Relaxed structures: amorphous Si84Ba6B5La5 oxynitride with 22% N

A learned potential made each cell by melting and quenching, and DFT then relaxed it at 0 K.

A cell of the glass, with its volume free (B2Ba2La2N14O49Si31), relaxed in r2SCAN+rVV10:
100
Lattice="11.0725 0 0 0 11.0725 0 0 0 11.0725" pbc="T T T"
O 5.494 4.692 0.011
Si 4.632 3.308 0.116
O 0.557 7.681 0.076
O 9.4 7.082 0.406
O 10.044 0.17 0.583
N 3.184 3.63 0.849
Si 1.822 8.21 0.859
Si 4.702 0.388 0.986
N 5.469 1.949 0.974
O 7.656 5.362 1.143
La 0.453 4.894 1.328
N 6.014 10.193 1.327
Si 6.148 8.344 1.427
Si 8.624 6.55 1.697
O 2.336 6.965 1.783
O 8.113 0.896 1.881
Si 9.759 1.022 1.93
O 1.398 9.432 1.864
O 3.496 0.427 2.089
O 4.793 7.864 2.138
N 10.428 2.547 2.306
N 7.558 7.802 2.343
Si 3.224 4.01 2.501
O 9.919 8.909 2.471
Si 6.967 11.029 2.551
Si 5.603 2.421 2.69
O 9.655 5.88 2.72
Si 3.656 6.904 2.782
B 3.108 1.493 2.906
O 4.128 5.366 2.865
O 6.621 3.537 3.03
O 1.732 4.296 3.045
Si 0.215 9.677 2.964
N 10.671 0.163 3.104
N 3.986 2.598 3.284
Si 8.542 8.738 3.34
O 5.925 0.892 3.365
O 1.868 1.493 3.46
Si 0.285 1.69 3.487
O 7.665 10.08 3.633
Ba 8.659 3.971 4.179
N 3.25 7.571 4.272
N 0.68 9.064 4.518
O 9.057 8.275 4.796
O 10.727 1.946 5.005
Si 2.348 8.9 5.015
O 3.13 10.307 5.006
O 7.15 1.869 5.489
Si 10.363 8.921 5.541
La 4.799 0.6 5.722
Si 3.53 6.941 5.832
O 3.343 5.323 5.879
O 9.872 10.442 5.995
Si 10.362 0.898 6.216
O 2.383 2.764 6.287
O 4.967 7.262 6.548
O 2.45 8.036 6.465
O 10.627 7.867 6.709
Si 3.309 4.025 6.809
Si 7.628 2.181 6.95
O 0.715 0.71 7.002
O 4.722 3.223 6.964
O 5.121 9.947 7.075
N 9.285 1.868 7.201
O 9.118 5.623 7.294
Si 1.66 1.926 7.494
O 0.653 5.586 7.559
Si 10.45 6.568 7.629
Si 5.19 8.457 7.644
N 7.173 3.706 7.752
O 6.409 1.427 7.937
Si 5.705 2.945 8.236
N 0.64 2.979 8.336
O 2.824 4.442 8.296
O 6.682 8.334 8.308
O 2.884 1.247 8.357
Si 8.253 4.826 8.456
Si 10.116 2.512 8.596
Si 1.239 4.573 8.722
O 4.208 8.07 8.91
O 2.641 9.812 8.946
O 10.254 7.084 9.101
O 9.297 3.766 9.237
O 10.082 1.141 9.48
N 7.486 5.925 9.489
Si 2.763 0.198 9.605
O 4.894 2.852 9.595
Si 7.327 7.654 9.627
B 3.272 8.768 9.582
O 10.773 9.603 9.883
Ba 7.519 0.052 10.031
O 8.529 8.719 9.958
O 0.907 4.949 10.199
Si 10.948 0.041 10.34
O 1.411 0.539 10.441
Si 10.165 8.073 10.373
O 4.097 0.173 10.549
O 3.035 8.571 10.922
Si 6.652 5.752 11.012
N 6.315 7.481 11.023

A cell of the glass, with its volume free (B2Ba2La2N14O49Si31), relaxed in r2SCAN+rVV10:
100
Lattice="11.186 0 0 0 11.186 0 0 0 11.186" pbc="T T T"
O 9.16 1.163 0.135
N 5.943 1.887 0.234
O 4.196 4.203 0.239
O 7.533 10.268 0.164
O 2.793 6.112 0.269
Ba 8.296 5.273 0.437
O 0.492 10.048 0.607
Si 1.354 5.564 0.795
Si 2.03 2.494 0.86
Si 4.79 2.952 1.009
N 0.53 1.619 1.062
O 1.606 4.006 1.279
O 7.217 7.779 1.255
N 3.447 1.978 1.659
Si 0.408 11.17 1.659
Si 6.6 1.685 1.945
O 0.731 6.399 2.019
N 5.978 3.281 2.197
O 10.055 4.455 2.27
O 5.578 0.535 2.498
O 3.22 10.496 2.607
Si 3.986 0.736 2.781
O 7.976 1.608 2.774
Si 10.683 5.79 2.947
N 5.367 5.866 2.92
N 0.113 0.174 3.226
O 9.476 6.818 3.196
O 3.918 8 3.16
Si 5.792 4.364 3.48
La 7.334 7.441 3.46
La 11.176 2.675 3.56
Si 2.96 9.22 3.628
O 1.342 9.018 3.737
Si 4.33 6.632 3.966
O 0.35 5.211 4.247
O 3.809 1.197 4.313
O 7.225 4.638 4.312
O 2.953 5.97 4.444
Si 0.419 10.237 4.425
Si 8.217 1.286 4.457
O 4.774 3.683 4.534
N 7.993 10.854 4.641
N 2.145 3.272 4.712
O 9.622 1.964 4.835
Si 1.826 4.897 4.912
B 8.864 9.893 4.99
Si 3.652 2.629 5.073
O 3.494 9.431 5.133
O 10.243 9.713 5.125
O 7.185 2.267 5.387
O 5.39 6.902 5.358
O 8.274 8.572 5.358
O 1.391 10.904 5.557
Si 7.363 3.834 5.753
Si 2.423 9.838 6.301
O 8.811 4.3 6.384
O 1.585 5.205 6.464
N 4.236 2.332 6.736
Si 6.032 6.271 6.747
Si 8.86 7.873 6.674
N 6.088 4.554 6.778
O 7.753 6.58 6.864
N 10.242 6.887 6.882
N 1.553 8.681 7.055
O 3.454 10.703 7.252
Si 9.262 5.507 7.377
Si 3.709 1.027 7.717
Si 4.888 3.661 7.651
Si 0.55 7.586 7.711
O 8.658 8.862 7.908
Si 1.991 5.031 7.99
O 5.395 6.947 8.029
O 2.165 1.435 8.101
O 3.584 4.602 8.129
O 1.401 6.434 8.548
N 0.955 3.902 8.792
O 5.701 3.095 8.967
N 9.441 5.165 8.963
O 11.017 8.372 9.025
O 4.621 0.837 9.08
Si 1.386 2.314 9.163
Si 9.542 8.926 9.27
O 7.311 0.902 9.391
Si 5.003 7.526 9.524
O 0.081 1.427 9.596
O 3.685 8.334 9.597
O 9.488 10.507 9.595
Si 5.895 1.652 9.731
Si 10.822 4.615 9.689
Ba 1.981 9.936 9.692
O 6.303 8.386 9.99
Si 8.328 0.117 10.38
O 2.374 2.35 10.466
O 5.014 6.181 10.508
O 8.822 8.115 10.477
O 10.24 3.454 10.751
O 0.228 5.645 10.817
Si 10.554 1.9 10.986
Si 7.397 8.646 11.127
B 4.003 5.544 11.152

A cell of the glass, with its volume free (B2Ba2La2N14O49Si31), relaxed in r2SCAN+rVV10:
100
Lattice="11.2043 0 0 0 11.2043 0 0 0 11.2043" pbc="T T T"
O 0.128 7.093 0.058
Si 5.954 0.303 0.284
O 4.608 5.704 0.28
O 8.875 8.267 0.444
Si 4.921 3.088 0.515
O 3.228 3.359 0.634
Si 5.576 9.175 0.583
O 11.156 11.038 0.826
O 5.003 1.472 0.934
Si 5.609 6.781 0.896
O 8.605 3.767 0.982
Si 10.161 3.052 1.094
Si 10.25 7.639 1.082
N 0.439 4.046 1.274
O 6.351 10.366 1.433
N 4.735 8.089 1.515
Si 1.992 3.225 1.749
O 6.979 6.332 1.675
O 5.887 3.663 1.782
N 9.785 6.3 2.121
O 10.709 8.822 2.113
Si 7.473 3.536 2.153
N 1.673 6.3 2.165
Si 10.705 10.423 2.235
O 1.646 1.744 2.257
Si 0.118 5.491 2.323
O 10.122 2.352 2.584
O 7.603 2.016 2.799
Si 8.166 6.167 2.781
O 9.304 11.064 2.767
O 2.789 3.907 3.045
Si 9.045 1.367 3.302
O 7.896 4.623 3.284
O 0.665 10.739 3.333
Ba 3.07 8.719 3.401
O 3.225 0.04 3.462
Si 1.787 0.706 3.514
Si 2.138 5.352 3.489
Ba 5.032 1.837 3.865
N 0.521 4.964 3.947
O 7.765 7.153 4.047
O 3.224 6.094 4.453
O 9.201 1.448 4.894
O 1.466 1.417 4.985
O 9.607 5.939 5.16
O 5.988 0.181 5.317
O 5.231 4.606 5.366
Si 10.892 5.012 5.397
Si 8.295 6.753 5.538
O 7.575 3.296 5.644
Si 3.913 5.484 5.791
O 10.292 3.611 5.954
O 4.444 9.235 6.001
Si 9.021 2.57 6.065
O 3.524 0.506 6.202
Si 6.578 4.368 6.285
Si 4.92 10.834 6.31
O 2.891 4.434 6.433
O 0.68 5.827 6.402
O 7.26 5.823 6.386
Si 2.022 1.07 6.478
O 8.657 7.91 6.585
O 4.187 6.732 6.752
Si 4.471 8.231 7.297
O 8.903 2.042 7.548
N 1.155 0.096 7.631
N 2.203 2.312 7.716
O 6.075 3.81 7.726
O 10.445 9.104 7.835
Si 2.484 3.94 7.928
O 5.975 8.171 7.899
O 5.338 10.812 7.895
Si 0.691 6.149 8.002
Si 9.447 7.843 8.012
O 10.312 6.485 8.267
Si 0.196 10.194 8.529
O 1.173 4.665 8.639
N 1.834 7.144 8.646
N 3.549 8.937 8.569
Si 1.97 1.078 8.876
O 3.704 4.473 8.898
B 2.185 8.484 8.861
Si 5.338 4.387 9.108
O 6.036 5.869 9.128
Si 6.587 7.371 9.131
Si 4.325 10.411 9.117
O 3.384 0.49 9.312
N 8.252 7.774 9.25
O 1.315 9.419 9.436
O 10.427 11.028 9.529
La 8.065 2.473 9.596
O 1.224 1.343 10.26
N 5.731 3.329 10.296
B 8.034 8.008 10.65
N 5.055 10.287 10.618
O 7.23 0.812 10.717
Si 10.961 0.781 10.733
N 6.513 7.88 10.841
La 2.206 5.993 10.943
N 10.03 2.109 10.964

A cell of the glass, with its volume free (BBa3La2N13O48Si30), relaxed in r2SCAN+rVV10:
97
Lattice="11.0048 0 0 0 11.0048 0 0 0 11.0048" pbc="T T T"
N 8.781 9.844 0.324
N 5.908 9.724 0.516
O 3.207 10.197 0.513
O 9.584 3.052 0.727
Si 4.654 10.838 0.72
Si 9.995 4.624 0.895
Si 1.65 9.933 0.906
N 0.709 4.473 1.002
O 0.78 0.249 1.214
Si 6.075 8.125 1.205
N 4.69 7.437 1.765
Si 8.682 9.248 1.936
O 1.996 8.759 2.025
O 4.744 0.484 2.242
N 9.153 5.413 2.191
O 9.876 8.194 2.198
O 7.302 8.403 2.304
Ba 3.883 4.59 2.383
Si 3.382 8.107 2.632
Ba 10.98 2.067 2.758
O 8.762 10.585 2.844
Si 9.844 6.759 2.997
O 6.421 5.338 3.28
O 0.363 6.424 3.333
O 2.571 2.583 3.505
Si 7.999 5.224 3.486
O 4.126 9.31 3.603
Si 4.861 10.76 3.712
N 2.974 6.898 3.768
O 1.914 0.059 4.08
O 6.396 10.424 4.083
O 8.404 3.755 4.159
N 8.68 6.67 4.29
Si 7.984 10.629 4.278
Si 1.425 7.051 4.379
Si 2.696 1.439 4.585
O 0.899 8.617 4.619
O 8.269 1.151 4.716
La 5.377 7.107 4.715
N 4.246 0.763 4.982
O 8.584 9.38 5.08
Si 8.662 2.616 5.243
Si 1.269 10.048 5.202
O 10.297 2.546 5.474
Si 8.505 7.809 5.596
O 10.983 10.984 5.63
O 1.055 6.306 5.789
O 1.821 1.861 5.962
O 5.422 5.257 6.044
Si 0.273 1.475 6.216
O 7.056 7.683 6.28
O 9.814 7.661 6.541
O 2.172 9.878 6.544
Si 4.86 1.066 6.553
O 4.903 2.692 6.6
O 7.875 2.905 6.59
O 3.856 7.874 6.626
O 6.315 0.302 6.729
Si 0.11 6.814 7.014
Si 5.108 4.195 7.167
O 8.827 0.08 7.392
Si 2.63 8.544 7.396
O 10.816 1.366 7.78
O 10.532 5.496 7.785
O 4.084 0.535 7.879
N 1.136 7.783 7.95
Si 7.314 0.213 7.987
B 9.928 0.35 8.13
O 3.906 4.922 8.054
Si 7.58 3.072 8.162
O 6.349 4.099 8.28
Ba 5.555 7.156 8.398
O 8.126 6.21 8.665
O 7.269 1.617 8.811
O 8.973 3.604 8.805
Si 9.411 5.166 8.877
O 3.05 8.673 9.04
O 7.062 9.98 9.009
O 4.026 2.766 9.183
Si 3.693 1.194 9.331
N 1.476 4.051 9.346
Si 3.15 4.098 9.262
O 10.153 10.84 9.355
O 9.512 8.182 9.532
Si 1.582 8.03 9.593
O 2.174 0.973 9.703
Si 8.531 6.973 10.1
La 0.341 2.134 10.243
Si 10.134 9.484 10.301
O 4.803 0.857 10.492
N 9.548 5.64 10.532
O 1.608 6.681 10.457
Si 7.263 9.488 10.549
N 0.762 9.159 10.617
Si 1.605 5.075 10.742
O 3.333 4.827 10.779
N 7.126 7.709 10.754

A cell of the glass, with its volume free (B2Ba2La2N14O49Si31), relaxed in r2SCAN+rVV10:
100
Lattice="11.1425 0 0 0 11.1425 0 0 0 11.1425" pbc="T T T"
Si 8.516 6.072 0.112
O 5.454 8.952 0.208
O 5.679 4.149 0.527
Si 4.064 9.694 0.541
O 4.65 0.105 0.651
O 10.537 8.832 0.66
Si 6.252 0.431 0.761
Si 6.027 7.6 0.847
N 9.452 0.154 0.941
Si 4.347 5.062 0.923
O 4.729 6.622 0.887
Si 10.938 10.358 0.999
O 1.567 2.11 1.223
O 6.287 1.894 1.492
O 8.609 5.786 1.715
O 6.947 10.592 1.856
O 0.754 4.507 2.039
O 3.409 9.545 2.027
N 3.543 4.393 2.178
La 3.675 1.922 2.314
O 0.793 10.227 2.305
Si 8.476 10.909 2.302
Si 0.732 2.862 2.351
O 6.396 7.938 2.402
O 10.424 2.279 2.667
Si 6.819 2.378 2.965
Si 2.144 4.643 3.011
Si 2.147 9.675 3.039
O 8.137 1.188 3.243
N 8.026 3.569 3.191
Si 8.006 5.3 3.166
O 6.378 5.591 3.328
O 9.177 9.904 3.269
O 4.157 7.055 3.585
Si 5.753 7.059 3.617
Si 9.201 2.454 3.676
N 1.779 3.078 3.703
B 2.826 7.067 3.827
N 5.505 2.267 3.903
O 2.146 5.873 4.042
N 2.03 8.248 3.958
O 2.472 10.898 4.1
O 8.782 6.006 4.358
O 6.294 7.78 4.976
La 8.757 8.466 4.966
O 9.57 2.383 5.212
B 1.498 10.94 5.155
Si 1.775 2.542 5.343
O 10.793 7.653 5.286
N 0.893 1.027 5.385
Si 1.115 8.226 5.444
Si 5.14 2.21 5.526
N 3.429 2.559 5.737
O 1.177 9.804 5.857
O 5.536 0.666 5.991
Si 10.822 1.9 6.252
N 0.673 3.271 6.41
Ba 10.229 5.338 6.545
O 4.26 7.447 6.487
N 5.521 3.536 6.63
O 1.736 7.211 6.577
Si 5.873 7.617 6.616
O 9.206 9.694 6.823
Si 3.83 3.605 7.031
O 6.047 9.252 7.071
O 3.186 5.08 7.196
N 6.652 6.276 7.213
Si 3.097 6.7 7.287
Si 5.977 10.9 7.283
O 9.997 1.088 7.368
Si 6.512 4.645 7.597
O 7.445 0.288 7.696
Si 9.022 10.963 7.753
O 7.952 3.89 7.965
O 3.348 2.72 8.331
O 4.861 0.246 8.399
O 3.139 7.125 8.835
O 10.329 4.188 8.876
Si 3.807 1.303 9.026
O 5.683 4.394 9.008
O 2.416 0.484 9.258
Si 8.891 3.708 9.324
N 0.805 8.838 9.409
O 9.33 10.798 9.367
Si 2.2 7.866 9.935
Si 1.642 10.295 9.914
O 8.969 2.219 10.057
Si 4.979 3.714 10.237
O 4.619 2.104 10.268
Ba 1.121 4.183 10.386
Si 8.794 0.663 10.511
O 8.278 4.671 10.496
O 9.788 6.792 10.535
N 2.97 9.351 10.498
O 7.157 0.454 10.599
O 3.636 4.623 10.596
Si 11.099 7.788 10.68
N 1.34 6.835 10.942
O 0.691 11.049 10.983
O 7.23 7.06 11.096

A cell of the glass, with its volume free (B2Ba2LaN13O47Si30), relaxed in r2SCAN+rVV10:
95
Lattice="11.2281 0 0 0 11.2281 0 0 0 11.2281" pbc="T T T"
O 6.445 2.658 0.048
O 9.563 1.904 0.324
O 2.102 4.798 0.287
N 4.033 1.129 0.455
Si 2.335 1.348 0.648
Si 4.926 2.609 0.631
O 0.166 7.346 0.561
O 6.87 9.034 0.642
O 1.553 0 1.044
O 10.949 4.002 1.161
Si 1.349 4.075 1.521
O 9.118 8.336 1.555
O 1.959 2.565 1.718
Si 10.667 7.91 1.877
Si 7.778 9.115 2.002
O 4.9 3.092 2.165
O 0.134 9.345 2.317
O 7.943 10.693 2.29
Si 1.371 10.346 2.39
O 2.75 9.56 2.718
O 7.022 1.881 2.914
O 1.385 4.829 2.934
Ba 9.22 3.743 3.2
N 10.637 6.834 3.237
O 7.131 8.41 3.29
Si 7.975 0.646 3.416
Si 5.907 2.99 3.456
N 1.035 0.24 3.623
N 9.506 1.236 3.639
O 2.155 7.202 3.648
O 4.633 8.047 3.736
N 6.72 4.361 3.831
Si 0.913 6.175 3.771
Si 3.104 8.491 3.905
Si 10.67 0.534 4.528
Si 6.065 8.146 4.486
Si 1.757 1.272 4.667
O 4.979 2.367 4.657
O 7.263 0.132 4.772
O 8.769 5.546 4.931
Si 9.98 6.683 4.945
Si 7.13 5.329 5.091
O 6.401 6.765 5.217
N 0.275 5.837 5.326
O 2.896 9.246 5.33
O 10.274 10.438 5.321
N 0.347 1.644 5.554
O 5.985 9.307 5.615
N 2.823 1.47 5.937
N 9.425 7.905 5.874
Si 6.483 10.783 6.036
Si 4.497 1.909 6.135
Si 10.338 9.167 6.345
O 5.29 0.547 6.495
O 2.449 6.986 6.473
O 6.937 4.614 6.567
O 0.682 8.859 6.608
O 2.232 4.555 6.73
Si 1.246 5.902 6.75
Si 2.275 8.578 6.704
Si 1.34 1.388 6.932
N 4.597 3.134 7.349
O 7.467 10.767 7.313
Si 5.833 4.36 7.69
O 1.102 11.193 7.659
Si 3.429 4.391 7.783
O 4.665 5.501 7.879
N 9.863 9.772 7.939
O 1.263 2.518 8.055
O 0.495 6.218 8.121
O 2.903 8.963 8.118
Si 8.285 10.064 8.49
Si 11.192 10.595 8.712
O 6.632 4.251 9.111
O 7.255 8.944 9.208
O 2.731 4.498 9.265
N 10.659 0.882 9.361
Si 0.526 2.189 9.446
O 8.231 2.2 9.392
Ba 10.008 7.171 9.54
O 0.529 9.537 9.765
O 10.894 3.509 9.859
N 8.388 10.827 10.087
Si 9.164 1.077 10.156
Si 7.401 3.349 10.179
La 2.384 8.393 10.195
O 1.713 1.918 10.495
Si 6.967 9.945 10.541
B 3.004 4.307 10.574
O 5.762 11.016 10.564
O 4.152 3.719 10.963
O 8.588 4.256 10.982
O 3.676 9.994 11.002
B 4.468 11.066 11.083
Si 10 3.448 11.198
